Relaxed point defects in Sc4ZrN5 (Immm)

Each is one defect in a periodic cell, named by the atoms that it adds and removes. Nearby atoms may have rearranged, and its site needn't be the most stable one. Unless it was free, the lattice is the bulk crystal's, which may come from another functional.

One interstitial Co atom (CoN35Sc28Zr7), relaxed in r2SCAN with the lattice free:
71
Lattice="-3.2099 -9.0162 0 -4.8138 2.2536 8.092 -4.814 2.2538 -8.0921" pbc="T T T"
Sc -6.39 -4.499 -6.457
N -6.408 -2.246 -6.508
Sc -6.426 0.007 -6.457
Sc -8.013 -6.754 -4.979
N -7.994 -4.498 -4.87
N -4.821 0.005 -4.87
Sc -4.8 -2.251 -4.842
Sc -8.016 -2.24 -4.842
N -6.325 -6.747 -3.328
Sc -9.622 -4.467 -3.271
Sc -6.397 -4.464 -3.289
N -6.408 -2.246 -3.261
Sc -6.418 -0.028 -3.289
Sc -3.193 -0.025 -3.27
N -6.49 2.255 -3.328
N -3.202 -2.259 -3.24
N -9.614 -2.233 -3.241
Sc -8.013 -6.754 -2.143
Sc -4.781 -6.744 -1.67
N -7.996 -4.463 -1.704
N -4.82 -0.029 -1.703
Sc -8.035 2.252 -1.67
N -11.213 -4.503 -1.607
N -4.795 -4.5 -1.606
Sc -8.005 -2.259 -1.642
Sc -4.811 -2.233 -1.642
N -8.02 0.008 -1.606
N -1.602 0.011 -1.607
Co -8.013 -6.754 -0.166
N -3.168 -6.752 -0.005
Zr -9.614 -4.554 0
Zr -6.431 -4.55 0.002
Zr -3.205 -4.492 -0.004
N -9.604 -2.248 -0.004
N -6.408 -2.246 -0.003
N -3.212 -2.244 -0.004
Zr -9.61 0 -0.004
Zr -6.384 0.057 0.002
Zr -3.201 0.062 0
N -9.647 2.26 -0.005
N -6.174 -6.748 0.073
N -6.641 2.256 0.073
N -11.22 -4.493 1.598
N -4.787 -4.491 1.605
Sc -8.003 -2.253 1.638
Sc -4.812 -2.239 1.638
N -8.028 -0.001 1.604
N -1.595 0 1.598
Sc -4.768 -6.743 1.662
N -7.992 -4.468 1.681
N -4.823 -0.024 1.68
Sc -8.047 2.25 1.662
Sc -8.013 -6.754 1.988
N -3.208 -2.261 3.23
N -9.608 -2.231 3.23
N -6.382 -6.743 3.299
Sc -9.605 -4.474 3.254
Sc -6.403 -4.471 3.278
N -6.408 -2.246 3.255
Sc -6.412 -0.021 3.278
Sc -3.211 -0.018 3.254
N -6.434 2.251 3.299
Sc -4.802 -2.252 4.836
Sc -8.013 -2.24 4.836
Sc -8.012 -6.754 4.927
N -7.995 -4.493 4.87
N -4.821 0.001 4.87
Sc -6.395 -4.498 6.448
Sc -6.42 0.006 6.448
N -6.408 -2.246 6.5
Zr -8.012 -6.754 8.081
